Relaxed structures from a DFT study of interstitial H at the perfect screw dislocation in Si (Fd-3m)

They can include metastable forms and reference structures, such as a clean host or a free molecule. Learned potentials proposed many of the starting structures, and made any amorphous part.

The defect in the dipole's cell (HSi576, charge +1), relaxed in r2SCAN:
577
Lattice="20.3435 -18.8596 1.9249 19.8426 18.8596 -1.9245 0 0 15.3992" pbc="T T T"
Si 28.889 9.817 -0.95
Si 13.284 8.963 -0.692
Si 26.655 9.077 -0.729
Si 13.279 6.607 -0.626
Si 15.505 9.765 -0.554
Si 24.412 13.01 -0.572
Si 17.762 5.874 -0.461
Si 24.435 5.928 -0.528
Si 19.974 9.038 -0.493
Si 22.194 9.845 -0.533
Si 15.508 12.123 -0.525
Si 22.19 12.203 -0.484
Si 19.98 6.682 -0.448
Si 17.726 12.926 -0.448
Si 17.79 3.521 -0.32
Si 17.712 15.281 -0.32
Si 19.92 16.102 -0.294
Si 13.569 -0.453 0.049
Si 15.734 0.363 -0.028
Si 39.085 0.388 0
Si 19.858 18.453 -0.046
Si 5.599 0.442 0.08
Si 28.779 0.533 0.28
Si 24.643 -3.506 0.395
Si 13.504 -2.811 0.36
Si 5.487 2.786 0.358
Si 34.526 3.474 0.386
Si 26.864 -2.695 0.535
Si 32.311 2.649 0.529
Si 11.319 -3.701 0.645
Si 7.718 3.509 0.608
Si 11.306 -6.019 0.721
Si 7.71 5.884 0.703
Si 29.141 -6.674 0.835
Si 30.011 6.673 0.854
Si 30.021 9.033 0.927
Si 9.055 -6.684 1.047
Si 9.925 6.651 1.049
Si 9.925 9.015 0.969
Si 31.357 -5.911 1.181
Si 27.759 6.008 1.177
Si 12.161 9.757 1.189
Si 25.545 9.851 1.244
Si 31.341 -3.532 1.265
Si 12.203 2.677 1.35
Si 27.744 3.689 1.252
Si 14.409 5.843 1.345
Si 25.546 12.215 1.303
Si 6.764 -2.662 1.38
Si 16.632 6.642 1.439
Si 23.322 6.708 1.408
Si 16.627 8.998 1.388
Si 23.318 9.065 1.375
Si 18.847 9.803 1.432
Si 14.381 12.904 1.387
Si 4.547 -3.487 1.501
Si 33.604 -2.905 1.479
Si 33.66 -0.579 1.467
Si 25.559 2.795 1.532
Si 14.424 3.485 1.492
Si 21.103 5.903 1.483
Si 18.842 12.158 1.474
Si 21.059 12.966 1.465
Si 10.286 -0.549 1.603
Si 18.914 2.734 1.638
Si 21.125 3.547 1.617
Si 21.033 15.32 1.604
Si 25.487 0.435 1.834
Si 23.326 -0.384 1.914
Si 2.203 0.417 1.906
Si 12.405 0.354 1.883
Si 18.986 0.384 1.904
Si 35.769 0.374 1.894
Si 16.78 -0.432 1.954
Si 6.677 -0.338 2.028
Si 19.157 -16.121 2.182
Si 21.37 -15.305 2.204
Si 21.276 -3.542 2.208
Si 16.831 -2.785 2.186
Si 21.348 -12.95 2.333
Si 19.087 -6.701 2.338
Si 21.306 -5.895 2.348
Si 14.619 -3.589 2.291
Si 23.486 -2.725 2.253
Si 35.643 2.714 2.269
Si 4.362 3.575 2.285
Si 16.882 -12.22 2.374
Si 23.567 -12.147 2.408
Si 16.875 -9.861 2.425
Si 23.566 -9.789 2.44
Si 19.097 -9.057 2.382
Si 14.632 -5.943 2.421
Si 14.657 -13.022 2.467
Si 25.79 -6.627 2.512
Si 10.155 -2.772 2.512
Si 12.413 -9.088 2.626
Si 25.786 -8.983 2.577
Si 12.417 -6.74 2.632
Si 28.041 -3.493 2.579
Si 31.138 3.479 2.575
Si 28.03 -5.864 2.7
H 32.868 0.133 2.732
Si 8.813 2.868 2.655
Si 31.15 5.85 2.703
Si 28.769 0.57 2.807
Si 8.711 0.563 2.932
Si 28.891 9.833 2.905
Si 7.935 -5.865 3.038
Si 11.058 5.849 3.042
Si 32.507 -6.751 3.106
Si 28.891 2.871 3.097
Si 26.662 9.076 3.148
Si 7.947 -3.496 3.155
Si 30.257 -2.78 3.228
Si 11.061 3.482 3.183
Si 13.283 6.633 3.229
Si 26.659 6.719 3.163
Si 13.277 8.995 3.164
Si 24.437 5.933 3.331
Si 15.504 9.776 3.295
Si 22.192 9.837 3.314
Si 15.5 12.133 3.326
Si 24.41 12.999 3.266
Si 34.727 -3.598 3.441
Si 17.757 5.866 3.386
Si 19.976 6.675 3.397
Si 19.971 9.031 3.354
Si 22.189 12.194 3.363
Si 17.719 12.936 3.405
Si 36.937 -2.795 3.545
Si 3.398 -2.718 3.482
Si 15.563 2.697 3.474
Si 17.779 3.51 3.525
Si 24.451 3.579 3.457
Si 17.7 15.291 3.54
Si 22.242 2.767 3.563
Si 19.91 16.106 3.562
Si 26.744 -0.343 3.709
Si 3.244 -0.378 3.821
Si 36.887 -0.445 3.788
Si 15.605 0.355 3.829
Si 22.288 0.417 3.83
Si 39.091 0.385 3.834
Si 19.837 18.456 3.83
Si 13.38 -0.459 3.931
Si 20.099 -0.404 3.858
Si 5.409 0.437 3.899
Si 22.496 -16.093 4.101
Si 18.028 -15.345 4.144
Si 17.951 -3.57 4.126
Si 20.162 -2.755 4.104
Si 24.633 -3.489 4.24
Si 13.49 -2.803 4.209
Si 30.283 -0.565 4.177
Si 32.324 0.489 4.222
Si 5.473 2.796 4.21
Si 18.005 -12.987 4.279
Si 24.688 -12.931 4.335
Si 20.228 -12.181 4.268
Si 20.22 -9.823 4.309
Si 15.755 -6.726 4.333
Si 22.437 -6.659 4.298
Si 17.973 -5.924 4.257
Si 34.518 3.502 4.273
Si 13.538 -12.24 4.438
Si 15.757 -9.083 4.366
Si 22.443 -9.018 4.35
Si 24.66 -5.852 4.393
Si 26.853 -2.667 4.357
Si 26.911 -12.15 4.506
Si 13.538 -9.886 4.504
Si 26.91 -9.795 4.518
Si 11.259 -3.525 4.459
Si 32.256 2.817 4.486
Si 7.658 3.685 4.494
Si 11.266 -5.899 4.557
Si 7.67 6.004 4.568
Si 29.146 -6.687 4.691
Si 30.015 6.658 4.697
Si 29.14 -9.046 4.764
Si 9.929 9.024 4.821
Si 30.018 9.021 4.768
Si 9.05 -6.664 4.905
Si 9.922 6.666 4.894
Si 31.399 -6.028 5.018
Si 27.8 5.891 5.042
Si 31.41 -3.708 5.096
Si 27.802 3.517 5.143
Si 12.159 9.772 5.067
Si 25.53 9.874 5.091
Si 6.774 -2.695 5.199
Si 12.213 2.648 5.227
Si 14.409 5.83 5.192
Si 16.628 8.997 5.234
Si 23.313 9.067 5.225
Si 25.532 12.227 5.156
Si 14.384 12.907 5.247
Si 4.553 -3.503 5.338
Si 14.433 3.468 5.345
Si 21.096 5.906 5.332
Si 16.631 6.638 5.288
Si 23.313 6.71 5.259
Si 18.85 9.802 5.279
Si 18.846 12.16 5.319
Si 21.065 12.97 5.311
Si 33.596 -2.828 5.366
Si 25.572 2.788 5.385
Si 21.043 15.326 5.448
Si 8.692 0.532 5.452
Si 18.906 2.734 5.483
Si 21.116 3.551 5.463
Si 6.573 -0.372 5.732
Si 18.967 0.383 5.729
Si 25.68 0.444 5.661
Si 33.705 -0.484 5.762
Si 16.777 -0.435 5.757
Si 23.457 -0.374 5.76
Si 2.2 0.415 5.805
Si 35.849 0.378 5.769
Si 12.301 0.323 5.877
Si 19.166 -16.125 6.028
Si 21.379 -15.314 6.048
Si 16.825 -2.785 6.026
Si 14.614 -3.594 6.135
Si 21.289 -3.53 6.062
Si 23.505 -2.716 6.112
Si 35.679 2.713 6.12
Si 4.359 3.574 6.14
Si 21.354 -12.958 6.182
Si 16.886 -12.206 6.229
Si 19.101 -9.049 6.234
Si 19.093 -6.693 6.192
Si 21.313 -5.886 6.2
Si 14.663 -13 6.331
Si 23.573 -12.155 6.258
Si 16.879 -9.849 6.278
Si 23.565 -9.799 6.289
Si 14.631 -5.948 6.262
Si 12.407 -9.087 6.448
Si 25.792 -9.017 6.42
Si 12.408 -6.73 6.434
Si 25.784 -6.654 6.356
Si 28.002 -3.503 6.404
Si 8.822 2.754 6.361
Si 28.009 -5.87 6.543
Si 10.165 -2.882 6.505
Si 31.091 3.552 6.512
Si 31.125 5.905 6.588
Si 30.335 -0.586 6.701
Si 28.889 9.819 6.75
Si 10.267 -0.577 6.781
Si 7.918 -5.86 6.896
Si 30.251 -2.897 6.937
Si 11.042 5.844 6.885
Si 32.504 -6.733 7.004
Si 7.917 -3.495 7.034
Si 11.03 3.477 7.004
Si 26.648 6.73 6.966
Si 13.285 8.961 7.007
Si 26.655 9.078 6.971
Si 28.896 2.771 7.097
Si 13.279 6.607 7.072
Si 15.505 9.767 7.143
Si 24.414 13.009 7.126
Si 17.764 5.872 7.237
Si 24.435 5.929 7.172
Si 19.975 9.037 7.206
Si 22.195 9.844 7.165
Si 15.508 12.124 7.173
Si 22.191 12.202 7.215
Si 34.716 -3.598 7.295
Si 3.417 -2.72 7.324
Si 15.58 2.705 7.332
Si 24.445 3.574 7.303
Si 19.981 6.681 7.25
Si 17.725 12.93 7.252
Si 36.923 -2.784 7.408
Si 22.234 2.767 7.404
Si 17.791 3.519 7.378
Si 17.707 15.285 7.381
Si 19.917 16.103 7.405
Si 32.382 0.326 7.587
Si 22.283 0.414 7.635
Si 13.57 -0.453 7.748
Si 3.375 -0.377 7.678
Si 20.078 -0.404 7.684
Si 26.655 -0.37 7.707
Si 36.883 -0.435 7.682
Si 15.734 0.363 7.671
Si 39.07 0.388 7.709
Si 19.859 18.455 7.653
Si 5.599 0.442 7.779
Si 20.154 -2.753 7.949
Si 22.49 -16.091 7.962
Si 18.048 -15.334 7.988
Si 17.943 -3.563 7.972
Si 28.766 0.545 8.008
Si 18.015 -12.98 8.127
Si 20.234 -12.177 8.114
Si 22.437 -6.663 8.148
Si 17.967 -5.919 8.106
Si 24.641 -3.505 8.095
Si 13.504 -2.811 8.06
Si 5.487 2.786 8.057
Si 34.526 3.478 8.101
Si 24.689 -12.93 8.195
Si 20.224 -9.822 8.157
Si 15.754 -9.076 8.218
Si 22.445 -9.019 8.198
Si 15.747 -6.72 8.185
Si 24.659 -5.863 8.241
Si 26.862 -2.695 8.237
Si 32.308 2.656 8.233
Si 13.526 -12.217 8.299
Si 11.319 -3.701 8.344
Si 7.718 3.508 8.307
Si 26.905 -12.13 8.404
Si 13.526 -9.854 8.354
Si 26.907 -9.78 8.395
Si 11.307 -6.019 8.42
Si 7.71 5.883 8.402
Si 29.142 -6.674 8.536
Si 29.143 -9.038 8.616
Si 30.003 6.698 8.573
Si 30.017 9.05 8.635
Si 9.055 -6.683 8.746
Si 9.925 6.65 8.748
Si 9.925 9.014 8.668
Si 31.359 -5.91 8.881
Si 27.756 6.015 8.881
Si 12.161 9.754 8.888
Si 25.545 9.852 8.944
Si 31.354 -3.537 8.978
Si 12.203 2.677 9.049
Si 27.736 3.696 8.963
Si 14.409 5.843 9.044
Si 25.546 12.216 9.003
Si 6.765 -2.663 9.078
Si 16.633 6.639 9.136
Si 23.321 6.709 9.108
Si 16.629 8.993 9.082
Si 23.318 9.066 9.074
Si 18.848 9.802 9.129
Si 14.382 12.903 9.083
Si 4.548 -3.487 9.199
Si 33.584 -2.807 9.219
Si 25.556 2.797 9.236
Si 14.424 3.485 9.191
Si 21.103 5.903 9.183
Si 18.843 12.157 9.17
Si 21.06 12.965 9.162
Si 10.286 -0.549 9.302
Si 18.914 2.735 9.338
Si 21.125 3.547 9.317
Si 21.035 15.319 9.3
Si 33.479 -0.464 9.515
Si 25.491 0.437 9.542
Si 23.329 -0.382 9.618
Si 2.203 0.417 9.605
Si 12.405 0.354 9.582
Si 18.986 0.385 9.604
Si 35.702 0.363 9.605
Si 16.78 -0.431 9.654
Si 6.679 -0.339 9.726
Si 19.161 -16.12 9.883
Si 21.372 -15.304 9.902
Si 21.276 -3.54 9.908
Si 16.832 -2.784 9.886
Si 21.349 -12.949 10.033
Si 19.088 -6.7 10.038
Si 21.306 -5.894 10.048
Si 14.62 -3.587 9.991
Si 23.486 -2.724 9.954
Si 35.659 2.705 9.97
Si 4.363 3.575 9.984
Si 16.883 -12.217 10.076
Si 23.567 -12.147 10.108
Si 16.876 -9.859 10.126
Si 23.565 -9.79 10.14
Si 19.098 -9.056 10.082
Si 14.633 -5.941 10.121
Si 14.659 -13.018 10.171
Si 25.788 -6.629 10.212
Si 10.155 -2.772 10.212
Si 12.413 -9.084 10.328
Si 25.785 -8.984 10.276
Si 12.418 -6.736 10.333
Si 28.035 -3.499 10.279
Si 31.148 3.488 10.275
Si 28.025 -5.867 10.399
Si 8.813 2.868 10.354
Si 31.151 5.855 10.407
Si 28.789 0.568 10.517
Si 8.712 0.562 10.631
Si 28.889 9.839 10.612
Si 7.935 -5.865 10.738
Si 11.058 5.848 10.742
Si 32.51 -6.756 10.803
Si 28.9 2.873 10.795
Si 7.947 -3.497 10.855
Si 30.244 -2.779 10.918
Si 11.061 3.482 10.882
Si 13.283 6.631 10.929
Si 26.655 6.723 10.866
Si 13.277 8.993 10.863
Si 26.66 9.079 10.85
Si 24.435 5.935 11.032
Si 15.508 9.765 10.99
Si 22.192 9.837 11.014
Si 15.508 12.117 11.011
Si 24.41 12.999 10.966
Si 34.72 -3.601 11.13
Si 17.756 5.867 11.086
Si 19.976 6.675 11.097
Si 19.971 9.031 11.053
Si 22.189 12.194 11.062
Si 17.722 12.932 11.101
Si 36.93 -2.788 11.245
Si 3.399 -2.719 11.181
Si 15.563 2.697 11.173
Si 17.779 3.511 11.225
Si 24.448 3.58 11.16
Si 17.705 15.289 11.228
Si 22.24 2.768 11.265
Si 19.914 16.105 11.258
Si 26.759 -0.342 11.414
Si 3.247 -0.379 11.518
Si 36.885 -0.434 11.472
Si 15.605 0.356 11.529
Si 22.287 0.417 11.531
Si 32.488 0.362 11.541
Si 39.089 0.386 11.529
Si 19.844 18.455 11.519
Si 13.38 -0.459 11.63
Si 20.098 -0.403 11.558
Si 5.411 0.437 11.598
Si 22.497 -16.093 11.801
Si 18.034 -15.343 11.841
Si 17.951 -3.569 11.826
Si 20.162 -2.754 11.804
Si 30.374 -0.555 11.819
Si 24.633 -3.489 11.94
Si 13.491 -2.803 11.909
Si 5.473 2.795 11.91
Si 18.008 -12.986 11.979
Si 24.688 -12.931 12.035
Si 20.229 -12.179 11.968
Si 20.221 -9.822 12.009
Si 22.444 -9.017 12.05
Si 15.755 -6.725 12.034
Si 22.437 -6.659 11.998
Si 17.974 -5.924 11.957
Si 34.518 3.49 11.955
Si 13.538 -12.237 12.141
Si 15.758 -9.081 12.067
Si 24.659 -5.851 12.093
Si 26.852 -2.667 12.056
Si 32.297 2.682 12.104
Si 26.911 -12.151 12.205
Si 13.539 -9.884 12.205
Si 26.91 -9.796 12.217
Si 11.259 -3.524 12.159
Si 7.658 3.685 12.194
Si 11.266 -5.897 12.258
Si 7.669 6.004 12.268
Si 29.145 -6.689 12.389
Si 30.017 6.654 12.398
Si 29.139 -9.047 12.463
Si 9.928 9.022 12.519
Si 30.019 9.018 12.471
Si 9.049 -6.659 12.609
Si 9.922 6.664 12.594
Si 31.399 -6.03 12.712
Si 27.8 5.89 12.741
Si 31.411 -3.712 12.781
Si 27.805 3.515 12.839
Si 12.157 9.77 12.766
Si 25.529 9.876 12.793
Si 6.775 -2.696 12.899
Si 12.213 2.648 12.927
Si 14.409 5.83 12.892
Si 16.628 8.996 12.935
Si 23.312 9.068 12.926
Si 25.531 12.229 12.857
Si 14.393 12.875 12.931
Si 4.554 -3.503 13.037
Si 14.433 3.468 13.045
Si 21.094 5.907 13.032
Si 16.631 6.637 12.988
Si 23.311 6.711 12.96
Si 18.85 9.801 12.979
Si 18.847 12.158 13.017
Si 21.066 12.969 13.011
Si 33.598 -2.828 13.056
Si 25.575 2.788 13.084
Si 21.045 15.326 13.147
Si 8.692 0.532 13.151
Si 18.904 2.735 13.184
Si 21.114 3.552 13.164
Si 33.681 -0.467 13.341
Si 6.574 -0.372 13.432
Si 18.965 0.384 13.429
Si 25.681 0.444 13.358
Si 16.776 -0.435 13.457
Si 23.458 -0.374 13.459
Si 2.205 0.416 13.502
Si 35.839 0.365 13.453
Si 12.301 0.324 13.577
Si 19.169 -16.125 13.725
Si 21.38 -15.313 13.748
Si 16.824 -2.785 13.726
Si 14.614 -3.594 13.835
Si 21.288 -3.531 13.762
Si 23.504 -2.716 13.813
Si 35.679 2.703 13.805
Si 4.359 3.574 13.841
Si 21.355 -12.957 13.881
Si 16.884 -12.211 13.928
Si 19.1 -9.05 13.934
Si 19.093 -6.694 13.892
Si 21.313 -5.887 13.9
Si 14.661 -13.012 14.029
Si 23.574 -12.154 13.957
Si 16.878 -9.853 13.978
Si 23.565 -9.798 13.989
Si 14.631 -5.948 13.962
Si 12.406 -9.087 14.148
Si 25.792 -9.017 14.12
Si 12.408 -6.73 14.134
Si 25.784 -6.654 14.055
Si 28.002 -3.504 14.1
Si 8.822 2.754 14.061
Si 28.01 -5.871 14.241
Si 10.164 -2.881 14.206
Si 31.119 3.483 14.152
Si 30.338 -0.589 14.33
Si 31.135 5.854 14.265
Si 10.267 -0.576 14.482
Si 7.917 -5.858 14.599
Si 30.254 -2.893 14.617
Si 11.042 5.844 14.585
Si 32.502 -6.735 14.699
Si 7.917 -3.494 14.736
Si 11.029 3.477 14.704
Si 26.649 6.729 14.664
Si 28.91 2.76 14.784
Si 34.739 -3.64 14.949
Si 3.418 -2.72 15.023
Si 15.579 2.705 15.032
Si 24.445 3.574 15.001
Si 36.934 -2.798 15.101
Si 22.234 2.767 15.103
Si 32.373 0.348 15.171
Si 22.281 0.414 15.332
Si 3.375 -0.377 15.378
Si 20.076 -0.404 15.383
Si 26.659 -0.372 15.403
Si 36.904 -0.445 15.35
Si 20.153 -2.754 15.649
Si 22.49 -16.091 15.662
Si 18.045 -15.337 15.684
Si 17.941 -3.565 15.672
Si 18.015 -12.983 15.825
Si 20.233 -12.178 15.813
Si 22.437 -6.664 15.848
Si 17.965 -5.921 15.806
Si 24.69 -12.93 15.894
Si 20.223 -9.823 15.856
Si 15.752 -9.081 15.917
Si 22.445 -9.02 15.898
Si 15.746 -6.724 15.885
Si 24.66 -5.864 15.94
Si 13.524 -12.227 15.991
Si 26.905 -12.13 16.104
Si 13.523 -9.863 16.052
Si 26.907 -9.779 16.095
Si 29.144 -9.038 16.315
